Relaxed structures: Fm-3m SnTe(100) on Fm-3m MgO(100)

4 cells of SnTe(100) on 9 of MgO(100), with [01-1] along [011]; the film is strained by −0.9% and −0.9% in the plane and +0.3% along its normal. The learned potential PET-MAD placed the film on the substrate, for up to three pairs of terminations. DFT then relaxed up to 6 Å on each side of the interface, with the rest of the substrate held and the rest of the film rigid, and the same atoms of each slab alone.

The interface (81 Mg, 81 O, 28 Sn and 28 Te atoms), relaxed in r2SCAN+rVV10:
218
Lattice="8.8772 0 0 0 8.8772 0 0 0 53.76" pbc="T T F"
Mg 2.956 0 7.404
Mg 5.915 0 7.404
Mg 8.875 0 7.404
O 1.477 1.479 7.388
O 4.436 1.479 7.388
O 7.396 1.479 7.388
Mg 2.956 2.959 7.404
Mg 5.915 2.959 7.404
Mg 8.875 2.959 7.404
O 1.477 4.438 7.388
O 4.436 4.438 7.388
O 7.396 4.438 7.388
Mg 2.956 5.918 7.404
Mg 5.915 5.918 7.404
Mg 8.875 5.918 7.404
O 1.477 7.397 7.388
O 4.436 7.397 7.388
O 7.396 7.397 7.388
O 2.956 -0.001 9.511
O 5.915 -0.001 9.511
O 8.874 -0.001 9.511
Mg 1.477 1.479 9.492
Mg 4.436 1.479 9.492
Mg 7.395 1.479 9.492
O 2.956 2.958 9.511
O 5.915 2.958 9.511
O 8.874 2.958 9.511
Mg 1.477 4.439 9.492
Mg 4.436 4.439 9.492
Mg 7.395 4.439 9.492
O 2.956 5.918 9.511
O 5.915 5.918 9.511
O 8.874 5.918 9.511
Mg 1.477 7.397 9.492
Mg 4.436 7.397 9.492
Mg 7.395 7.397 9.492
Mg 2.957 0 11.587
Mg 5.916 0 11.587
Mg 8.875 0 11.587
O 1.478 1.479 11.604
O 4.437 1.479 11.604
O 7.396 1.479 11.604
Mg 2.957 2.959 11.587
Mg 5.916 2.959 11.587
Mg 8.875 2.959 11.587
O 1.478 4.438 11.604
O 4.437 4.438 11.604
O 7.396 4.438 11.604
Mg 2.957 5.918 11.587
Mg 5.916 5.918 11.587
Mg 8.875 5.918 11.587
O 1.478 7.397 11.604
O 4.437 7.397 11.604
O 7.396 7.397 11.604
O 0 0 13.687
O 2.959 0 13.687
O 5.918 0 13.687
Mg 1.48 1.48 13.687
Mg 4.439 1.48 13.687
Mg 7.398 1.48 13.687
O 0 2.959 13.687
O 2.959 2.959 13.687
O 5.918 2.959 13.687
Mg 1.48 4.439 13.687
Mg 4.439 4.439 13.687
Mg 7.398 4.439 13.687
O 0 5.918 13.687
O 2.959 5.918 13.687
O 5.918 5.918 13.687
Mg 1.48 7.398 13.687
Mg 4.439 7.398 13.687
Mg 7.398 7.398 13.687
Mg 0 0 15.779
Mg 2.959 0 15.779
Mg 5.918 0 15.779
O 1.48 1.48 15.779
O 4.439 1.48 15.779
O 7.398 1.48 15.779
Mg 0 2.959 15.779
Mg 2.959 2.959 15.779
Mg 5.918 2.959 15.779
O 1.48 4.439 15.779
O 4.439 4.439 15.779
O 7.398 4.439 15.779
Mg 0 5.918 15.779
Mg 2.959 5.918 15.779
Mg 5.918 5.918 15.779
O 1.48 7.398 15.779
O 4.439 7.398 15.779
O 7.398 7.398 15.779
O 0 0 17.872
O 2.959 0 17.872
O 5.918 0 17.872
Mg 1.48 1.48 17.872
Mg 4.439 1.48 17.872
Mg 7.398 1.48 17.872
O 0 2.959 17.872
O 2.959 2.959 17.872
O 5.918 2.959 17.872
Mg 1.48 4.439 17.872
Mg 4.439 4.439 17.872
Mg 7.398 4.439 17.872
O 0 5.918 17.872
O 2.959 5.918 17.872
O 5.918 5.918 17.872
Mg 1.48 7.398 17.872
Mg 4.439 7.398 17.872
Mg 7.398 7.398 17.872
Mg 0 0.003 19.97
Mg 2.962 0.002 19.973
Mg 5.916 0.002 19.973
O 1.483 1.48 19.973
O 4.439 1.48 19.976
O 7.394 1.48 19.973
Mg 0 2.956 19.97
Mg 2.961 2.957 19.973
Mg 5.916 2.957 19.973
O 1.483 4.435 19.969
O 4.438 4.435 19.973
O 7.395 4.435 19.969
Mg 0 5.918 19.967
Mg 2.962 5.918 19.97
Mg 5.915 5.918 19.97
O 1.483 7.401 19.969
O 4.439 7.401 19.973
O 7.395 7.401 19.969
O 0.001 5.918 22.041
O 0.001 0.005 22.061
O 2.966 0.007 22.089
O 5.911 0.007 22.087
Mg 1.483 1.48 22.081
Mg 4.438 1.48 22.09
Mg 7.394 1.48 22.08
O 0.001 2.954 22.062
O 2.966 2.951 22.09
O 5.911 2.952 22.088
Mg 1.482 4.436 22.064
Mg 4.439 4.435 22.081
Mg 7.396 4.436 22.063
O 2.964 5.918 22.063
O 5.913 5.918 22.061
Mg 1.482 7.399 22.063
Mg 4.439 7.401 22.08
Mg 7.396 7.4 22.062
Mg 8.876 2.969 24.146
Mg 0 5.918 24.112
Mg 2.95 5.918 24.147
Mg 5.929 5.919 24.143
Mg 8.876 8.867 24.144
O 1.471 1.479 24.208
O 7.406 1.479 24.203
Mg 2.944 2.974 24.206
Mg 5.934 2.974 24.202
O 1.47 4.449 24.157
O 4.44 4.447 24.206
O 7.407 4.449 24.153
O 1.469 7.388 24.155
O 4.44 7.389 24.204
O 7.408 7.388 24.151
Mg 2.944 8.861 24.204
Mg 5.934 8.861 24.2
O 4.44 1.479 24.305
Sn 4.478 1.456 27.409
Te 2.254 3.664 27.433
Te 6.686 3.664 27.431
Te 2.253 8.108 27.434
Te 6.687 8.109 27.432
Sn 0.051 1.455 27.484
Sn 0.043 5.892 27.485
Sn 4.485 5.891 27.484
Sn 2.268 3.655 30.448
Sn 6.677 3.653 30.444
Te 0.028 5.886 30.442
Sn 2.268 8.121 30.447
Sn 6.677 8.123 30.443
Te 0.03 1.447 30.477
Te 4.467 1.447 30.497
Te 4.468 5.886 30.478
Sn 0.031 1.447 33.693
Sn 4.469 1.447 33.693
Te 2.25 3.666 33.693
Te 6.689 3.666 33.693
Sn 0.031 5.885 33.693
Sn 4.469 5.885 33.693
Te 2.25 8.105 33.693
Te 6.689 8.105 33.693
Te 0.031 1.447 36.871
Te 4.469 1.447 36.871
Sn 2.25 3.666 36.871
Sn 6.689 3.666 36.871
Te 0.031 5.885 36.871
Te 4.469 5.885 36.871
Sn 2.25 8.105 36.871
Sn 6.689 8.105 36.871
Sn 0.031 1.447 40.049
Sn 4.469 1.447 40.049
Te 2.25 3.666 40.049
Te 6.689 3.666 40.049
Sn 0.031 5.885 40.049
Sn 4.469 5.885 40.049
Te 2.25 8.105 40.049
Te 6.689 8.105 40.049
Te 0.018 1.441 43.276
Te 4.457 1.441 43.276
Sn 2.242 3.67 43.34
Sn 6.681 3.67 43.34
Te 0.018 5.88 43.276
Te 4.457 5.88 43.276
Sn 2.242 8.108 43.34
Sn 6.681 8.108 43.34
Sn 0.029 1.462 46.264
Sn 4.468 1.462 46.264
Sn 0.029 5.901 46.264
Sn 4.468 5.901 46.264
Te 2.241 3.663 46.374
Te 6.68 3.663 46.374
Te 2.241 8.102 46.374
Te 6.68 8.102 46.374

The strained slab of Fm-3m SnTe(100) alone (28 Sn and 28 Te atoms), relaxed in r2SCAN+rVV10:
56
Lattice="8.8772 0 0 0 8.8772 0 0 0 33.6" pbc="T T F"
Te 2.257 3.657 7.314
Te 6.694 3.657 7.314
Te 2.256 8.096 7.315
Te 6.696 8.096 7.315
Sn 0.046 1.486 7.452
Sn 4.487 1.479 7.452
Sn 0.049 5.918 7.452
Sn 4.484 5.925 7.452
Sn 2.259 3.666 10.331
Sn 6.696 3.667 10.331
Sn 2.257 8.105 10.332
Sn 6.697 8.104 10.332
Te 0.036 1.431 10.423
Te 4.475 1.43 10.423
Te 0.036 5.868 10.423
Te 4.475 5.87 10.423
Sn 0.043 1.443 13.622
Sn 4.482 1.443 13.622
Te 2.263 3.662 13.622
Te 6.701 3.662 13.622
Sn 0.043 5.881 13.622
Sn 4.482 5.881 13.622
Te 2.263 8.101 13.622
Te 6.701 8.101 13.622
Te 0.043 1.443 16.8
Te 4.482 1.443 16.8
Sn 2.263 3.662 16.8
Sn 6.701 3.662 16.8
Te 0.043 5.881 16.8
Te 4.482 5.881 16.8
Sn 2.263 8.101 16.8
Sn 6.701 8.101 16.8
Sn 0.043 1.443 19.978
Sn 4.482 1.443 19.978
Te 2.263 3.662 19.978
Te 6.701 3.662 19.978
Sn 0.043 5.881 19.978
Sn 4.482 5.881 19.978
Te 2.263 8.101 19.978
Te 6.701 8.101 19.978
Te 0.031 1.437 23.205
Te 4.47 1.437 23.205
Te 0.031 5.875 23.205
Te 4.47 5.875 23.205
Sn 2.255 3.666 23.27
Sn 6.693 3.666 23.27
Sn 2.255 8.104 23.27
Sn 6.693 8.104 23.27
Sn 0.042 1.458 26.193
Sn 4.481 1.458 26.193
Sn 0.042 5.896 26.193
Sn 4.481 5.896 26.193
Te 2.254 3.659 26.304
Te 6.692 3.659 26.304
Te 2.254 8.098 26.304
Te 6.692 8.098 26.304
